Relaxed structures from a DFT study of the reaction O-H* + SiMe3(OEt) → O-SiMe2(OEt)* + CH4 (first ligand exchange) on α-cristobalite SiO2(101) with 4.9 single silanols per nm²

They can include metastable forms and reference structures, such as a clean host or a free molecule. Learned potentials proposed many of the starting structures, and made any amorphous part.

A slab (C4H26O65Si33), relaxed in r2SCAN+rVV10 with the first 40 atoms held:
128
Lattice="12.8567 0 0 -2.0524 12.6918 0 0 0 27.5" pbc="T T F"
H 7.08 2.814 6
H 3.353 5.987 6
H -0.375 9.16 6
H 8.755 12.333 6
H 1.73 0.184 6.474
H 10.859 3.357 6.474
H 7.132 6.53 6.474
H 3.405 9.703 6.474
O 5.86 1.102 7.332
O 2.133 4.275 7.332
O 11.262 7.448 7.332
O 7.535 10.621 7.332
Si 6.589 2.542 7.355
Si 2.862 5.715 7.355
Si -0.866 8.888 7.355
Si 8.264 12.061 7.355
Si 2.254 0.294 7.843
O 9.266 0.518 7.774
Si 11.383 3.467 7.843
O 5.539 3.691 7.774
Si 7.656 6.64 7.843
O 1.812 6.864 7.774
Si 3.929 9.813 7.843
O 10.942 10.037 7.774
O 0 2.816 7.898
O 9.129 5.989 7.898
O 5.402 9.162 7.898
O 1.675 12.335 7.898
Si 5.232 0.017 8.345
O 2.383 1.84 8.29
Si 1.505 3.19 8.345
O 11.512 5.013 8.29
Si 10.634 6.363 8.345
O 7.785 8.186 8.29
Si 6.907 9.536 8.345
O 4.058 11.358 8.29
O 7.806 2.577 8.414
O 4.078 5.75 8.414
O 0.351 8.923 8.414
O 9.48 12.096 8.414
Si 10.775 11.237 8.849
Si 9.109 1.72 8.854
O 10.408 2.679 8.864
Si 5.377 4.892 8.857
O 6.681 5.847 8.864
Si 1.65 8.064 8.852
O 2.953 9.019 8.864
O -0.775 12.188 8.866
O 5.232 0.64 9.84
O 1.519 3.849 9.812
O 10.664 7.006 9.823
O 6.948 10.174 9.822
O 10.535 10.662 10.338
O 8.948 1.149 10.357
O 5.191 4.335 10.365
O 1.455 7.489 10.35
O 0.13 2.141 11.24
O 9.208 5.336 11.229
O 5.485 8.506 11.225
Si 4.603 0.401 11.31
Si 0.87 3.583 11.257
Si 9.992 6.752 11.261
Si 6.274 9.923 11.257
O 1.747 11.685 11.289
O -0.178 4.763 11.606
O 8.97 7.954 11.597
O 5.259 11.133 11.58
O 3.606 1.614 11.69
Si 9.425 1.362 11.892
Si 5.67 4.539 11.902
Si 1.93 7.688 11.885
Si 11.052 10.84 11.859
O -0.34 10.185 12.011
O 7.144 3.929 12.139
O 3.409 7.089 12.118
O 10.902 0.768 12.157
O 9.525 2.929 12.271
O 5.788 6.105 12.29
O 2.037 9.247 12.288
O -1.654 12.397 12.26
O 5.787 0.392 12.414
Si 12.462 1.108 12.383
O 2.049 3.648 12.353
Si 8.691 4.304 12.374
O 11.149 6.768 12.393
Si 4.949 7.481 12.367
O 7.427 9.937 12.391
Si 1.178 10.613 12.362
Si -0.39 5.897 12.744
Si 8.744 9.071 12.749
O 8.369 0.577 12.828
Si 3.343 2.777 12.794
O 0.889 6.884 12.83
O 10.02 10.063 12.838
Si 5.073 12.237 12.754
O 4.633 3.755 12.864
O -0.127 1.782 13.843
O 8.916 5 13.834
O 5.141 8.204 13.822
O 1.305 11.262 13.817
H 0.807 1.848 14.104
O 2.887 2.18 14.223
H 9.821 4.95 14.174
O -0.741 5.195 14.173
H 6.04 8.184 14.177
O 8.404 8.341 14.166
H 4.901 10.521 14.152
O 4.916 11.485 14.183
H 8.73 7.442 14.285
H -0.323 4.349 14.367
H 3.411 1.523 14.738
H 6.092 1.741 14.765
Si 1.274 11.504 15.43
H -0.995 12.461 15.435
O 4.036 0.287 15.685
H -1.043 10.72 15.69
C 5.887 1.822 15.834
H 3.214 10.042 15.887
C -0.497 11.632 15.944
H 5.221 2.672 15.993
H 1.688 9.204 16.153
H 3.908 12.4 16.204
H 6.829 2.023 16.347
C 2.206 10.157 16.289
C 5.28 0.545 16.365
H -0.593 11.794 17.02
H 5.069 0.631 17.435
H 2.287 10.339 17.363

A slab (C4H26O65Si33), relaxed in r2SCAN+rVV10 with the first 40 atoms held:
128
Lattice="12.8567 0 0 -2.0524 12.6918 0 0 0 27.5" pbc="T T F"
H 7.08 2.814 6
H 3.353 5.987 6
H -0.375 9.16 6
H 8.755 12.333 6
H 1.73 0.184 6.474
H 10.859 3.357 6.474
H 7.132 6.53 6.474
H 3.405 9.703 6.474
O 5.86 1.102 7.332
O 2.133 4.275 7.332
O 11.262 7.448 7.332
O 7.535 10.621 7.332
Si 6.589 2.542 7.355
Si 2.862 5.715 7.355
Si -0.866 8.888 7.355
Si 8.264 12.061 7.355
Si 2.254 0.295 7.843
O 9.267 0.518 7.773
Si 11.383 3.467 7.843
O 5.539 3.691 7.773
Si 7.656 6.64 7.843
O 1.812 6.864 7.773
Si 3.929 9.813 7.843
O 10.941 10.037 7.773
O 0 2.816 7.898
O 9.129 5.989 7.898
O 5.402 9.162 7.898
O 1.675 12.335 7.898
Si 5.232 0.017 8.345
O 2.383 1.84 8.29
Si 1.505 3.19 8.345
O 11.512 5.013 8.29
Si 10.634 6.363 8.345
O 7.785 8.186 8.29
Si 6.907 9.536 8.345
O 4.058 11.358 8.29
O 7.806 2.577 8.414
O 4.078 5.75 8.414
O 0.351 8.923 8.414
O 9.481 12.096 8.414
Si 9.108 1.722 8.847
Si 1.645 8.065 8.846
O 10.409 2.678 8.863
Si 5.376 4.892 8.857
O 6.68 5.846 8.864
O 2.953 9.014 8.867
Si 10.78 11.239 8.85
O -0.773 12.192 8.864
O 5.273 0.63 9.836
O 1.554 3.838 9.819
O 10.661 7.007 9.823
O 6.909 10.132 9.849
O 8.94 1.151 10.347
O 1.388 7.487 10.33
O 10.577 10.675 10.349
O 5.183 4.327 10.359
O 0.152 2.11 11.196
O 9.2 5.343 11.219
Si 4.639 0.358 11.291
Si 0.899 3.545 11.257
Si 10.003 6.748 11.268
Si 6.299 9.9 11.327
O 1.82 11.623 11.278
O 5.478 8.504 11.353
O 3.598 1.549 11.625
O -0.155 4.712 11.61
O 9 7.954 11.634
O 5.309 11.131 11.682
Si 1.922 7.624 11.846
Si 9.449 1.383 11.866
Si 5.672 4.505 11.895
Si -1.752 10.855 11.869
O 3.39 6.975 11.957
O -0.283 10.212 12.033
O 10.917 0.756 12.102
O 7.151 3.891 12.097
O 9.566 2.949 12.239
O 5.775 6.06 12.323
O 2.073 9.173 12.299
O -1.613 12.414 12.279
O 5.8 0.399 12.416
Si 12.468 1.104 12.351
O 2.059 3.561 12.385
Si 8.687 4.299 12.353
O 11.173 6.719 12.384
Si 4.888 7.408 12.397
O 7.484 9.912 12.424
Si 1.253 10.567 12.372
Si -0.378 5.843 12.748
O 8.402 0.628 12.831
Si 3.372 2.689 12.751
O 4.643 3.683 12.84
O 0.902 6.831 12.822
Si 8.819 9.074 12.797
O 10.073 10.093 12.843
Si 5.108 12.292 12.79
O -0.175 1.826 13.802
O 8.849 4.981 13.823
O 4.961 7.952 13.918
O 1.434 11.22 13.852
H 0.728 1.792 14.146
O 3.025 1.965 14.174
O -0.696 5.125 14.174
H 9.75 5.058 14.162
H 4.361 8.655 14.216
O 4.961 11.652 14.249
H 3.34 1.059 14.273
H -0.449 4.196 14.251
H 8.341 7.5 14.3
O 8.703 8.39 14.258
H 2.082 10.752 14.415
H 2.399 7.422 15.057
H 1.087 8.6 15.222
O 3.424 9.895 15.33
Si 4.587 11.05 15.701
C 1.888 8.085 15.755
H 6.485 9.499 15.778
H 4.978 0.083 16.272
C 2.853 9.067 16.37
H 1.435 7.47 16.534
C 6.063 10.245 16.456
H 6.837 10.989 16.654
C 3.815 12.362 16.754
H 6.568 0.493 16.914
H 3.664 8.541 16.883
H 2.347 9.713 17.095
H 5.828 9.755 17.404
H 3.522 11.985 17.736
